Relaxed point defects in Cd4SeTe2S (R3m)

Each is one defect in a periodic cell, named by the atoms that it adds and removes. Nearby atoms may have rearranged, and its site needn't be the most stable one. Unless it was free, the lattice is the bulk crystal's, which may come from another functional.

One S vacancy (Cd28S6Se7Te14, charge -2), relaxed in r2SCAN+rVV10:
55
Lattice="-11.0343 -3.8224 0 -8.8274 7.6448 0 -2.2069 -1.2741 -14.4585" pbc="T T T"
Cd -11.043 -1.24 -14.43
Cd -17.544 2.57 -14.36
Cd -8.838 2.588 -14.442
Se -15.413 -1.263 -11.854
Se -13.24 2.582 -11.877
Se -11.018 -1.269 -11.785
Se -6.564 -1.303 -11.831
Se -8.813 2.557 -11.789
Se -11.023 6.354 -11.846
Se -17.571 2.577 -11.709
Cd -11.026 -3.832 -10.983
Cd -17.614 -0.008 -10.976
Cd -13.227 0.05 -10.987
Cd -8.766 -0.008 -10.997
Cd -4.381 0.02 -10.952
Cd -11.036 3.819 -10.91
Cd -15.353 3.855 -10.773
Te -11.002 -3.889 -8.171
Te -4.333 -0.213 -8.151
Te -13.218 0.03 -8.176
Te -8.792 -0.03 -8.187
Te -6.557 3.763 -8.164
Te -11.18 3.872 -8.117
Te -15.158 3.982 -7.945
Cd -8.762 -2.619 -7.093
Cd -13.253 -2.544 -7.138
Cd -6.491 1.168 -7.101
Cd -15.438 1.365 -7.065
Cd -8.845 4.972 -7.114
Cd -10.968 1.318 -7.049
Cd -12.948 5.26 -6.103
S -9.037 -2.642 -4.567
S -13.223 -2.493 -4.602
S -6.531 1.007 -4.553
S -10.961 1.29 -4.556
S -8.803 4.917 -4.58
S -15.616 1.186 -4.543
Cd -11.147 6.272 -4.277
Cd -11.083 -1.165 -3.979
Cd -8.734 2.345 -3.961
Cd -6.655 -1.622 -3.943
Cd -17.799 2.466 -3.91
Cd -4.417 2.457 -3.927
Cd -14.343 3.447 -3.886
Te -13.257 2.587 -1.266
Te -11.021 6.394 -1.322
Te -11.031 -1.256 -1.098
Te -6.626 -1.258 -1.053
Te -8.828 2.572 -1.092
Te -4.423 2.554 -1.072
Te -17.606 2.606 -1.042
Cd -13.235 0.076 -0.061
Cd -11.087 3.899 -0.094
Cd -4.337 -0.032 -0.032
Cd -0.042 -0.001 -0.04

One S vacancy (Cd28S6Se7Te14, charge -1, atomic moments summing to 0.5 μB), relaxed in r2SCAN+rVV10:
55
Lattice="-11.0343 -3.8224 0 -8.8274 7.6448 0 -2.2069 -1.2741 -14.4585" pbc="T T T"
Cd -17.562 2.538 -14.374
Cd -8.87 2.597 -14.395
Se -13.241 2.567 -11.872
Se -15.425 -1.291 -11.846
Se -11.013 -1.286 -11.82
Se -6.583 -1.293 -11.833
Se -11.039 6.35 -11.823
Se -17.584 2.564 -11.731
Se -8.851 2.574 -11.747
Cd -11.027 -3.835 -10.991
Cd -17.62 -0.014 -10.985
Cd -13.226 0.021 -11.015
Cd -8.79 -0.004 -11.001
Cd -4.396 -0.01 -10.918
Cd -11.079 3.836 -10.861
Cd -15.37 3.848 -10.832
Te -11.009 -3.883 -8.175
Te -13.221 0.032 -8.202
Te -8.801 -0.019 -8.191
Te -6.56 3.766 -8.17
Te -4.352 -0.227 -8.078
Te -11.198 3.877 -8.03
Te -15.202 3.963 -8.001
Cd -13.253 -2.527 -7.157
Cd -8.773 -2.606 -7.121
Cd -6.518 1.189 -7.102
Cd -15.438 1.358 -7.093
Cd -8.827 4.988 -7.125
Cd -10.981 1.289 -7.036
Cd -13.091 5.18 -6.152
S -8.918 -2.637 -4.576
S -13.22 -2.506 -4.61
S -6.522 1.091 -4.553
S -15.548 1.261 -4.555
S -8.812 4.953 -4.582
S -10.981 1.259 -4.542
Cd -11.055 6.329 -4.223
Cd -6.627 -1.507 -3.962
Cd -11.026 -1.208 -3.959
Cd -8.773 2.359 -3.945
Cd -17.761 2.466 -3.892
Cd -4.391 2.509 -3.894
Cd -14.087 3.403 -3.945
Te -13.253 2.586 -1.277
Te -11.047 6.383 -1.303
Te -11.043 -1.273 -1.095
Te -6.606 -1.297 -1.102
Te -8.825 2.562 -1.091
Te -4.454 2.571 -1.055
Te -17.633 2.595 -1.037
Cd -13.247 0.058 -0.058
Cd -11.076 3.882 -0.083
Cd -8.825 0.008 -0.009
Cd -4.36 -0.015 -0.031
Cd -0.059 -0.009 -0.019

One Se vacancy (Cd28S7Se6Te14, charge -2), relaxed in r2SCAN+rVV10:
55
Lattice="-11.0343 -3.8224 0 -8.8274 7.6448 0 -2.2069 -1.2741 -14.4585" pbc="T T T"
Cd -15.341 -1.363 -14.359
Cd -6.557 -1.298 -14.398
Cd -8.823 2.649 -14.389
Cd -13.241 2.661 -14.41
Cd -12.905 -4.916 -13.501
Se -11.026 -1.239 -11.837
Se -6.768 -1.225 -11.763
Se -17.596 2.401 -11.817
Se -13.307 2.475 -11.773
Se -9.063 2.815 -11.758
Se -15.428 -1.665 -11.731
Cd -11.205 -3.975 -11.531
Cd -4.135 -0.768 -11.089
Cd -17.616 -0.191 -11.07
Cd -13.339 -0.114 -11.066
Cd -11.495 4.458 -11.092
Cd -8.945 0.232 -11.048
Cd -15.503 3.835 -11.021
Te -11.061 -3.832 -8.493
Te -13.243 -0.031 -8.191
Te -8.823 0.009 -8.199
Te -4.402 -0.01 -8.24
Te -11.06 3.835 -8.242
Te -6.644 3.834 -8.199
Te -15.413 3.853 -8.145
Cd -8.912 -2.595 -7.187
Cd -8.88 5.189 -7.157
Cd -13.182 -2.621 -7.124
Cd -15.445 1.275 -7.095
Cd -11.036 1.3 -7.112
Cd -6.589 1.279 -7.103
Cd -13.179 5.151 -6.993
S -13.224 -2.572 -4.564
S -8.836 -2.552 -4.624
S -11.018 1.271 -4.561
S -6.607 1.272 -4.553
S -8.838 5.131 -4.596
S -15.439 1.273 -4.541
S -13.186 5.118 -4.446
Cd -6.633 -1.281 -3.87
Cd -13.218 2.542 -3.863
Cd -4.39 2.544 -3.855
Cd -8.818 2.58 -3.904
Cd -11.029 -1.274 -3.836
Cd -17.659 2.561 -3.849
Cd -10.972 6.405 -3.665
Te -8.817 2.597 -1.084
Te -10.982 -1.443 -1.022
Te -6.579 -1.307 -1.046
Te -13.168 2.482 -1.043
Te -17.781 2.647 -1.036
Te -4.418 2.574 -1.021
Te -10.755 6.56 -0.81
Cd -8.843 0.03 -0.023
Cd -15.435 3.725 -0.006

One Se vacancy (Cd28S7Se6Te14, charge -1, atomic moments summing to 0.5 μB), relaxed in r2SCAN+rVV10:
55
Lattice="-11.0343 -3.8224 0 -8.8274 7.6448 0 -2.2069 -1.2741 -14.4585" pbc="T T T"
Cd -15.357 -1.345 -14.386
Cd -6.576 -1.297 -14.429
Cd -13.239 2.643 -14.439
Cd -8.829 2.619 -14.411
Cd -21.895 2.635 -13.48
Se -11.05 -1.265 -11.846
Se -6.677 -1.229 -11.781
Se -17.631 2.421 -11.816
Se -13.263 2.549 -11.789
Se -9.033 2.738 -11.772
Se -15.396 -1.563 -11.744
Cd -11.185 -3.956 -11.383
Cd -4.096 -0.532 -11.158
Cd -11.33 4.396 -11.149
Cd -17.637 -0.174 -11.049
Cd -13.294 -0.038 -11.014
Cd -8.91 0.144 -11.04
Cd -15.501 3.837 -11.02
Te -11.065 -3.841 -8.434
Te -4.376 -0.031 -8.297
Te -11.055 3.853 -8.294
Te -13.262 -0.012 -8.16
Te -8.835 0.003 -8.2
Te -6.629 3.829 -8.195
Te -15.422 3.852 -8.159
Cd -8.895 -2.586 -7.162
Cd -13.205 -2.605 -7.113
Cd -15.468 1.299 -7.055
Cd -11.042 1.31 -7.114
Cd -6.577 1.258 -7.145
Cd -8.868 5.152 -7.139
Cd -13.183 5.138 -7.019
S -13.232 -2.564 -4.559
S -8.842 -2.554 -4.599
S -11.023 1.254 -4.558
S -6.596 1.257 -4.593
S -8.833 5.116 -4.583
S -15.471 1.295 -4.506
S -13.185 5.111 -4.478
Cd -6.622 -1.28 -3.88
Cd -13.221 2.541 -3.871
Cd -8.811 2.555 -3.92
Cd -4.406 2.553 -3.863
Cd -11.03 -1.299 -3.805
Cd -17.689 2.578 -3.793
Cd -10.978 6.4 -3.713
Te -6.587 -1.315 -1.057
Te -13.182 2.49 -1.051
Te -8.823 2.573 -1.099
Te -10.999 -1.486 -0.951
Te -4.421 2.573 -1.034
Te -17.82 2.656 -0.942
Te -10.798 6.534 -0.854
Cd -8.847 0.014 -0.042
Cd -15.439 3.73 -0.008

One Te vacancy (Cd28S7Se7Te13, charge +2), relaxed in r2SCAN+rVV10:
55
Lattice="-11.0343 -3.8224 0 -8.8274 7.6448 0 -2.2069 -1.2741 -14.4585" pbc="T T T"
Cd -15.464 -1.155 -14.4
Cd -17.728 2.526 -14.4
Cd -8.734 2.479 -14.401
Cd -12.824 -4.857 -14.234
Cd -7.036 -1.06 -14.22
Cd -13.221 2.104 -14.214
Se -11.045 -1.277 -11.869
Se -15.44 -1.228 -11.792
Se -17.711 2.543 -11.789
Se -8.794 2.504 -11.79
Se -6.603 -1.296 -11.713
Se -13.234 2.572 -11.703
Se -11.058 6.356 -11.723
Cd -17.66 0.008 -10.954
Cd -4.414 0.075 -10.963
Cd -15.512 3.78 -10.961
Cd -10.96 3.791 -10.951
Cd -11.049 -3.779 -10.924
Cd -13.209 -0.017 -10.934
Cd -8.865 -0.029 -10.935
Te -4.411 -0.006 -8.158
Te -15.475 3.81 -8.162
Te -6.6 3.811 -8.158
Te -11.043 -3.821 -8.131
Te -13.247 0.026 -8.143
Te -8.835 -0.004 -8.147
Te -11.035 3.825 -8.147
Cd -13.249 -2.509 -7.096
Cd -8.829 -2.541 -7.074
Cd -15.454 1.285 -7.052
Cd -11.027 1.281 -7.073
Cd -6.62 1.268 -7.091
Cd -13.274 5.082 -7.107
Cd -8.797 5.078 -7.099
S -6.651 1.295 -4.553
S -13.252 -2.559 -4.535
S -8.795 -2.541 -4.539
S -11.044 1.239 -4.539
S -15.448 1.275 -4.519
S -13.231 5.099 -4.543
S -8.837 5.11 -4.537
Cd -11.034 6.378 -4.428
Cd -13.219 2.526 -3.958
Cd -8.875 2.541 -3.956
Cd -4.459 2.548 -3.959
Cd -10.998 -1.307 -3.949
Cd -6.609 -1.223 -3.948
Cd -17.64 2.586 -3.944
Te -11.136 -1.277 -1.115
Te -6.632 -1.315 -1.112
Te -17.695 2.46 -1.108
Te -4.309 2.512 -1.121
Te -8.789 2.611 -1.119
Te -13.263 2.664 -1.118
Cd -8.875 0.014 -0.062

One Te vacancy (Cd28S7Se7Te13, charge -2), relaxed in r2SCAN+rVV10:
55
Lattice="-11.0343 -3.8224 0 -8.8274 7.6448 0 -2.2069 -1.2741 -14.4585" pbc="T T T"
Cd -6.077 -1.858 -14.414
Cd -13.506 3.352 -14.421
Se -11.135 6.322 -12.173
Se -15.461 -1.328 -11.842
Se -11.08 -1.295 -11.817
Se -6.665 -1.293 -11.781
Se -17.696 2.543 -11.827
Se -8.886 2.526 -11.844
Se -13.299 2.553 -11.804
Cd -11.203 -3.92 -11.147
Cd -17.677 -0.03 -11.074
Cd -11.102 3.913 -11.065
Cd -4.376 -0.098 -11.04
Cd -13.285 0.012 -11.026
Cd -8.861 -0.008 -10.986
Cd -15.483 3.826 -10.913
Te -11.017 -3.811 -8.277
Te -13.214 0.043 -8.188
Te -4.393 -0.003 -8.183
Te -6.568 3.816 -8.221
Te -11.032 3.871 -8.206
Te -8.816 0.013 -8.137
Te -15.411 3.847 -8.07
Cd -13.204 -2.522 -7.11
Cd -8.782 5.118 -7.122
Cd -8.844 -2.547 -7.025
Cd -15.424 1.269 -7.003
Cd -11.014 1.337 -7.045
Cd -6.582 1.295 -7.022
Cd -13.179 5.145 -6.922
S -13.175 -2.413 -4.6
S -8.663 5.07 -4.613
S -8.802 -2.532 -4.49
S -15.363 1.274 -4.464
S -6.571 1.281 -4.482
S -10.984 1.355 -4.512
S -13.136 5.172 -4.406
Cd -6.559 -1.304 -3.779
Cd -11.016 -1.168 -3.803
Cd -17.575 2.538 -3.784
Cd -4.332 2.549 -3.764
Cd -13.191 2.648 -3.777
Cd -8.744 2.605 -3.783
Cd -10.611 6.607 -3.466
Te -11.036 -1.517 -1.003
Te -17.849 2.447 -0.977
Te -9.148 2.763 -0.965
Te -6.567 -1.135 -0.95
Te -4.312 2.203 -0.937
Te -13.22 2.652 -0.948
Cd -9.711 7.082 -0.903
Cd -13.199 -0.008 -0.069
Cd -6.604 3.607 -0.078
Cd -15.618 3.854 -0.058
Cd -8.951 0.104 -0.024

One Te vacancy (Cd28S7Se7Te13, charge +1, atomic moments summing to 0.5 μB), relaxed in r2SCAN+rVV10:
55
Lattice="-11.0343 -3.8224 0 -8.8274 7.6448 0 -2.2069 -1.2741 -14.4585" pbc="T T T"
Cd -15.468 -1.157 -14.403
Cd -17.726 2.522 -14.403
Cd -8.738 2.48 -14.401
Cd -12.813 -4.85 -14.228
Cd -7.047 -1.055 -14.22
Cd -13.219 2.088 -14.215
Se -11.044 -1.275 -11.865
Se -15.437 -1.225 -11.789
Se -17.709 2.541 -11.787
Se -8.788 2.501 -11.785
Se -6.598 -1.299 -11.711
Se -13.229 2.579 -11.703
Se -11.056 6.357 -11.715
Cd -17.656 0.008 -10.952
Cd -4.416 0.078 -10.963
Cd -15.511 3.778 -10.959
Cd -11.045 -3.776 -10.927
Cd -13.207 -0.01 -10.933
Cd -8.86 -0.033 -10.933
Cd -10.953 3.79 -10.95
Te -4.411 -0.004 -8.162
Te -15.478 3.811 -8.161
Te -6.605 3.813 -8.158
Te -11.044 -3.82 -8.136
Te -13.249 0.028 -8.144
Te -8.837 -0.006 -8.144
Te -11.034 3.826 -8.148
Cd -13.25 -2.51 -7.078
Cd -8.833 -2.542 -7.053
Cd -11.03 1.283 -7.056
Cd -6.619 1.268 -7.076
Cd -13.273 5.084 -7.094
Cd -8.801 5.083 -7.076
Cd -15.458 1.285 -7.034
S -13.256 -2.542 -4.531
S -8.807 -2.54 -4.528
S -11.038 1.247 -4.531
S -15.446 1.275 -4.511
S -6.647 1.287 -4.547
S -13.247 5.089 -4.544
S -8.824 5.102 -4.527
Cd -11.037 6.378 -4.434
Cd -11.013 -1.301 -3.976
Cd -6.609 -1.233 -3.977
Cd -13.22 2.531 -3.986
Cd -8.864 2.548 -3.984
Cd -4.453 2.55 -3.989
Cd -17.641 2.579 -3.972
Te -11.137 -1.277 -1.116
Te -6.631 -1.318 -1.117
Te -17.696 2.46 -1.11
Te -4.315 2.512 -1.123
Te -8.787 2.604 -1.12
Te -13.261 2.661 -1.121
Cd -8.874 0.009 -0.065

One Te vacancy (Cd28S7Se7Te13, charge -1, atomic moments summing to 0.5 μB), relaxed in r2SCAN+rVV10:
55
Lattice="-11.0343 -3.8224 0 -8.8274 7.6448 0 -2.2069 -1.2741 -14.4585" pbc="T T T"
Se -11.127 6.322 -12.156
Se -13.287 2.587 -11.855
Se -15.462 -1.302 -11.81
Se -11.075 -1.303 -11.814
Se -6.613 -1.311 -11.849
Se -17.701 2.545 -11.82
Se -8.873 2.525 -11.831
Cd -11.193 -3.917 -11.113
Cd -4.363 -0.081 -11.03
Cd -17.685 -0.016 -11.023
Cd -13.271 0.04 -11.037
Cd -8.829 -0.03 -11.033
Cd -11.087 3.91 -11.049
Cd -15.478 3.823 -10.926
Te -11.023 -3.814 -8.246
Te -13.218 0.021 -8.19
Te -8.798 -0.001 -8.181
Te -4.393 0.01 -8.18
Te -6.599 3.841 -8.172
Te -11.023 3.857 -8.197
Te -15.395 3.849 -8.085
Cd -13.207 -2.534 -7.075
Cd -11.002 1.304 -7.079
Cd -8.815 5.132 -7.061
Cd -8.829 -2.545 -7.045
Cd -15.416 1.274 -7.019
Cd -6.595 1.297 -7.039
Cd -13.167 5.151 -6.955
S -13.192 -2.485 -4.539
S -8.781 -2.525 -4.501
S -15.373 1.291 -4.473
S -10.99 1.318 -4.533
S -6.583 1.299 -4.495
S -8.746 5.106 -4.53
S -13.104 5.184 -4.412
Cd -6.558 -1.265 -3.791
Cd -11.002 -1.201 -3.815
Cd -17.58 2.561 -3.796
Cd -13.174 2.62 -3.793
Cd -8.775 2.584 -3.794
Cd -4.357 2.569 -3.775
Cd -10.819 6.498 -3.582
Te -11.081 -1.526 -1.01
Te -6.509 -1.148 -0.963
Te -17.89 2.452 -0.992
Te -13.219 2.698 -0.964
Te -9.126 2.683 -0.971
Te -4.305 2.287 -0.946
Cd -9.691 7.106 -0.692
Cd -3.834 -0.469 -0.03
Cd -13.187 0.048 -0.018
Cd -8.927 0.017 -0.01
Cd -6.626 3.618 -0.049
Cd -15.643 3.855 -0.04
Cd -11.201 4.567 -0.035

One interstitial S atom (Cd28S8Se7Te14, charge -2), relaxed in r2SCAN+rVV10:
57
Lattice="-11.0343 -3.8224 0 -8.8274 7.6448 0 -2.2069 -1.2741 -14.4585" pbc="T T T"
Se -15.471 -1.285 -11.82
Se -11.047 -1.292 -11.825
Se -6.629 -1.325 -11.823
Se -17.666 2.532 -11.827
Se -13.246 2.532 -11.824
Se -8.841 2.519 -11.847
Se -11.048 6.373 -11.833
Cd -11.043 -3.841 -10.996
Cd -17.684 -0.007 -11.005
Cd -13.248 -0.011 -11.001
Cd -8.824 -0.024 -11.006
Cd -4.442 -0.01 -10.995
Cd -11.034 3.816 -11.018
Cd -15.455 3.782 -10.916
Te -11.024 -3.856 -8.201
Te -8.868 -0.071 -8.204
Te -4.431 -0.052 -8.194
Te -13.241 -0.033 -8.205
Te -15.455 3.786 -8.153
Te -6.571 3.777 -8.207
Te -11.069 3.855 -8.221
Cd -13.247 -2.587 -7.08
Cd -6.656 1.218 -7.108
Cd -11.042 1.306 -7.127
Cd -8.798 5.048 -7.132
Cd -8.846 -2.591 -6.931
Cd -15.421 1.225 -6.941
Cd -13.262 5.084 -6.903
S -15.457 3.899 -4.686
S -13.253 -2.583 -4.565
S -6.839 1.027 -4.586
S -11.156 1.583 -4.612
S -8.476 5.043 -4.618
S -9.525 -2.332 -4.549
S -15.311 0.633 -4.534
S -12.665 5.444 -4.531
Cd -11.428 -0.862 -3.966
Cd -4.572 2.062 -3.954
Cd -10.492 6.452 -3.958
Cd -7.181 -1.454 -3.875
Cd -17.245 2.338 -3.94
Cd -8.841 2.56 -3.936
Cd -13.258 2.988 -3.899
Te -6.64 -1.273 -1.087
Te -11.082 -1.235 -1.114
Te -13.259 2.543 -1.083
Te -8.849 2.541 -1.099
Te -4.44 2.498 -1.1
Te -17.682 2.55 -1.116
Te -11.003 6.37 -1.109
Cd -11.048 -3.782 -0.018
Cd -13.282 -0.011 -0.001
Cd -8.853 -0.014 -0.005
Cd -4.397 -0.025 -0.008
Cd -15.474 3.818 -0.018
Cd -11.057 3.837 -0.006
Cd -6.623 3.83 -0.036

One interstitial Se atom (Cd28S7Se8Te14, charge -2), relaxed in r2SCAN+rVV10:
57
Lattice="-11.0343 -3.8224 0 -8.8274 7.6448 0 -2.2069 -1.2741 -14.4585" pbc="T T T"
Cd -6.702 -1.302 -14.397
Cd -17.684 2.535 -14.362
Cd -11.054 6.331 -14.366
Cd -11.14 -1.204 -14.347
Cd -13.281 2.492 -14.344
Se -15.458 -1.305 -11.824
Se -6.605 -1.309 -11.752
Se -8.79 2.499 -11.85
Se -11.047 -1.25 -11.72
Se -13.232 2.539 -11.71
Se -17.581 2.56 -11.713
Se -10.982 6.324 -11.741
Cd -10.999 -3.819 -10.968
Cd -17.643 -0.018 -10.964
Cd -4.37 -0.013 -10.957
Cd -13.29 -0.013 -10.929
Cd -8.795 -0.014 -10.926
Cd -10.954 3.762 -10.91
Cd -15.385 3.839 -10.782
Te -10.963 -3.816 -8.169
Te -4.391 -0.021 -8.197
Te -6.587 3.793 -8.16
Te -13.225 -0.036 -8.14
Te -8.77 0.002 -8.132
Te -11.021 3.836 -8.144
Te -15.237 3.884 -7.949
Cd -13.208 -2.598 -7.016
Cd -8.746 -2.558 -7.048
Cd -15.427 1.268 -7.036
Cd -11.011 1.273 -7.031
Cd -8.792 5.097 -7.033
Cd -6.562 1.255 -6.896
Cd -13.081 5.221 -6.576
Se -4.775 -0.529 -4.598
S -8.663 -2.658 -4.512
S -13.05 -2.507 -4.52
S -11.012 0.838 -4.547
S -15.447 0.991 -4.512
S -7.297 1.758 -4.521
S -11.938 4.087 -4.549
S -8.723 5.425 -4.538
Cd -4.638 2.134 -3.986
Cd -9.536 2.971 -4.038
Cd -10.853 -1.572 -3.849
Cd -13.198 2.021 -3.834
Cd -17.476 2.437 -3.832
Cd -11.078 6.456 -3.763
Cd -7.192 -0.722 -3.733
Te -8.958 2.544 -1.156
Te -4.482 2.469 -1.137
Te -11.064 -1.328 -1.001
Te -6.756 -1.275 -0.958
Te -17.664 2.505 -1.002
Te -13.298 2.511 -1.014
Te -11.08 6.336 -0.93
Cd -13.328 -0.063 -0.009
Cd -6.71 3.721 -0.046

One interstitial Se atom (Cd28S7Se8Te14, charge -1, atomic moments summing to 0.7 μB), loosely relaxed in r2SCAN+rVV10:
57
Lattice="-11.0343 -3.8224 0 -8.8274 7.6448 0 -2.2069 -1.2741 -14.4585" pbc="T T T"
Cd -15.512 -1.277 -14.426
Cd -6.676 -1.287 -14.395
Cd -2.238 -1.276 -14.387
Cd -13.291 2.526 -14.358
Cd -11.144 -1.224 -14.301
Cd -17.713 2.535 -14.328
Se -15.45 -1.251 -11.795
Se -6.606 -1.288 -11.758
Se -8.778 2.514 -11.832
Se -11.002 6.363 -11.768
Se -11.059 -1.237 -11.685
Se -17.626 2.566 -11.696
Se -13.246 2.563 -11.73
Cd -4.386 0.031 -10.998
Cd -10.965 3.793 -11.001
Cd -11.029 -3.802 -10.936
Cd -17.649 0.001 -10.934
Cd -13.28 0.032 -10.895
Cd -8.796 -0.001 -10.934
Cd -15.418 3.849 -10.84
Te -4.396 -0.037 -8.237
Te -11.007 3.819 -8.236
Te -11.002 -3.836 -8.132
Te -13.217 -0.014 -8.1
Te -8.795 -0.007 -8.13
Te -6.595 3.769 -8.131
Te -15.375 3.826 -8.016
Cd -13.253 -2.596 -7.057
Cd -8.814 5.062 -7.057
Cd -8.806 -2.542 -7.019
Cd -15.438 1.239 -7.01
Cd -6.556 1.21 -6.976
Cd -11.001 1.313 -7.04
Cd -13.167 5.097 -6.85
S -12.046 4.157 -4.684
Se -4.748 -0.946 -4.64
S -8.843 -2.638 -4.489
S -13.167 -2.508 -4.532
S -10.956 1.025 -4.526
S -15.444 1.074 -4.486
S -6.975 1.558 -4.498
S -8.707 5.267 -4.536
Cd -4.522 2.24 -3.906
Cd -9.177 2.812 -3.893
Cd -10.997 -1.412 -3.834
Cd -13.231 2.146 -3.798
Cd -17.509 2.474 -3.826
Cd -10.952 6.422 -3.783
Cd -7.131 -0.948 -3.664
Te -8.916 2.543 -1.06
Te -4.448 2.499 -1.086
Te -11.074 -1.281 -1.003
Te -17.68 2.534 -1.009
Te -13.312 2.554 -1.003
Te -11.073 6.352 -0.974
Te -6.748 -1.264 -0.899
Cd -6.665 3.774 -0.013

One interstitial Te atom (Cd28S7Se7Te15, charge -2), loosely relaxed in r2SCAN+rVV10:
57
Lattice="-11.0343 -3.8224 0 -8.8274 7.6448 0 -2.2069 -1.2741 -14.4585" pbc="T T T"
Cd -6.79 -1.156 -14.373
Cd -13.369 2.58 -14.427
Cd -8.937 2.6 -14.437
Se -15.415 -1.27 -11.863
Se -11.068 -1.165 -11.883
Se -17.629 2.532 -11.909
Se -11.058 6.394 -11.875
Se -6.666 -1.2 -11.751
Se -13.281 2.551 -11.793
Se -8.868 2.605 -11.805
Cd -11.002 -3.74 -11.224
Cd -17.627 -0.003 -11.032
Cd -4.397 0.032 -10.968
Cd -8.883 0.073 -10.951
Cd -15.488 3.869 -11.007
Cd -11.086 3.868 -10.991
Cd -13.261 0.022 -10.861
Te -10.956 -3.921 -8.495
Te -6.449 3.71 -8.265
Te -8.769 -0.01 -8.16
Te -4.292 0.002 -8.163
Te -15.405 3.795 -8.211
Te -11.039 3.777 -8.203
Te -13.197 -0.303 -8.077
Cd -8.88 -2.63 -7.188
Cd -11.069 1.209 -7.162
Cd -8.677 4.963 -7.186
Cd -15.294 1.245 -7.051
Cd -13.219 5.115 -7.055
Cd -6.522 1.202 -6.97
Cd -13.005 -3.01 -6.733
Te -9.718 6.287 -4.947
S -7.111 4.021 -4.751
S -9.124 -2.557 -4.657
S -10.916 1.274 -4.615
S -15.242 1.791 -4.611
S -13.729 -1.97 -4.452
S -6.488 0.777 -4.509
S -13.436 5.115 -4.535
Cd -11.293 -1.238 -3.953
Cd -4.862 3.166 -3.96
Cd -6.91 -1.619 -3.946
Cd -8.593 2.194 -3.927
Cd -18.017 2.58 -3.934
Cd -12.991 2.629 -3.947
Cd -3.215 -0.563 -3.651
Te -11.1 -1.237 -1.125
Te -6.721 -1.243 -1.089
Te -13.296 2.547 -1.122
Te -17.761 2.591 -1.107
Te -8.944 2.647 -1.129
Te -4.559 2.62 -1.121
Te -11.236 6.443 -0.998
Cd -8.91 0.107 -0.054
Cd -15.51 3.843 -0.078
Cd -13.338 -0.007 -0.038
Cd -0.118 0.04 -0.048

One interstitial Te atom (Cd28S7Se7Te15, charge -1, atomic moments summing to 0.6 μB), loosely relaxed in r2SCAN+rVV10:
57
Lattice="-11.0343 -3.8224 0 -8.8274 7.6448 0 -2.2069 -1.2741 -14.4585" pbc="T T T"
Cd -8.914 2.549 -14.452
Cd -17.725 2.584 -14.442
Cd -13.348 2.571 -14.402
Cd -6.813 -1.151 -14.345
Se -15.45 -1.287 -11.917
Se -11.091 -1.204 -11.898
Se -11.057 6.383 -11.864
Se -17.669 2.568 -11.824
Se -13.265 2.586 -11.773
Se -8.882 2.587 -11.822
Se -6.696 -1.202 -11.736
Cd -11.058 -3.739 -11.103
Cd -17.643 -0.008 -11.095
Cd -13.291 0.022 -11.007
Cd -4.413 0.019 -11.022
Cd -8.924 0.062 -10.977
Cd -15.488 3.87 -11.006
Cd -11.056 3.876 -10.944
Te -11.048 -3.843 -8.351
Te -6.552 3.784 -8.32
Te -13.241 -0.077 -8.209
Te -8.854 -0.005 -8.188
Te -4.385 0.001 -8.218
Te -15.445 3.849 -8.205
Te -10.987 3.839 -8.125
Cd -8.887 -2.583 -7.138
Cd -15.421 1.281 -7.145
Cd -11.074 1.263 -7.112
Cd -6.615 1.264 -7.126
Cd -13.229 5.121 -7.089
Cd -13.196 -2.628 -7.01
Cd -8.701 5.05 -7.035
S -7.426 4.119 -4.733
Te -9.28 6.526 -4.661
S -8.856 -2.502 -4.613
S -13.685 -2.186 -4.557
S -6.563 0.941 -4.625
S -11.008 1.135 -4.582
S -15.248 1.506 -4.633
S -13.346 5.026 -4.563
Cd -11.223 -1.478 -3.981
Cd -4.942 2.903 -4.017
Cd -6.688 -1.459 -3.893
Cd -8.766 2.169 -3.905
Cd -13.05 2.528 -3.875
Cd -17.462 2.622 -3.851
Cd -2.983 -0.824 -3.651
Te -11.114 -1.284 -1.166
Te -4.552 2.578 -1.184
Te -6.716 -1.249 -1.067
Te -17.717 2.565 -1.052
Te -13.314 2.56 -1.072
Te -8.948 2.615 -1.11
Te -11.247 6.435 -0.924
Cd -13.344 -0.031 -0.098
Cd -8.943 0.063 -0.069
Cd -0.098 0.017 -0.047

Cd in place of one S atom (Cd29S6Se7Te14, charge -2), relaxed in r2SCAN+rVV10:
56
Lattice="-11.0343 -3.8224 0 -8.8274 7.6448 0 -2.2069 -1.2741 -14.4585" pbc="T T T"
Cd -8.813 2.487 -14.367
Cd -17.599 2.554 -14.443
Cd -13.25 2.577 -14.435
Cd -11.084 6.202 -14.447
Cd -15.402 -1.548 -14.256
Se -10.999 -1.286 -11.864
Se -6.65 -1.359 -11.816
Se -17.641 2.584 -11.781
Se -13.224 2.581 -11.77
Se -11.027 6.287 -11.795
Se -8.858 2.552 -11.715
Se -15.434 -1.355 -11.648
Cd -11.059 -3.818 -10.997
Cd -4.424 -0.119 -10.996
Cd -17.651 0.022 -11.005
Cd -13.203 0.014 -11.022
Cd -8.806 -0.016 -10.935
Cd -15.433 3.779 -10.78
Cd -11.057 3.801 -10.722
Te -11.07 -3.774 -8.191
Te -13.202 0.137 -8.201
Te -4.434 0.127 -8.22
Te -17.625 0.18 -8.196
Te -8.864 0.074 -8.12
Te -15.221 4.049 -7.996
Te -11.318 4.079 -7.934
Cd -8.809 -2.568 -7.123
Cd -13.26 -2.401 -7.109
Cd -6.624 1.443 -7.12
Cd -8.889 5.106 -7.097
Cd -15.397 1.45 -7.041
Cd -11.036 1.477 -7.021
Cd -13.314 5.804 -6.218
S -8.983 -2.646 -4.585
S -13.267 -2.412 -4.577
S -6.75 1.426 -4.589
S -8.707 5.148 -4.566
Cd -6.727 -1.26 -4.533
S -15.437 1.145 -4.518
S -10.955 1.179 -4.497
Cd -11.033 6.388 -4.437
Cd -11.055 -1.321 -3.876
Cd -17.561 2.515 -3.877
Cd -4.5 2.477 -3.883
Cd -8.887 2.668 -3.864
Cd -13.196 2.229 -3.672
Cd -13.298 4.876 -3.602
Te -6.549 -1.391 -1.355
Te -11.051 6.306 -1.275
Te -10.977 -1.406 -1.026
Te -4.418 2.443 -1.015
Te -17.611 2.481 -1.024
Te -8.825 2.495 -1.022
Te -13.211 2.289 -0.763
Cd -8.693 -0.12 -0.072
Cd -4.422 -0.164 -0.011
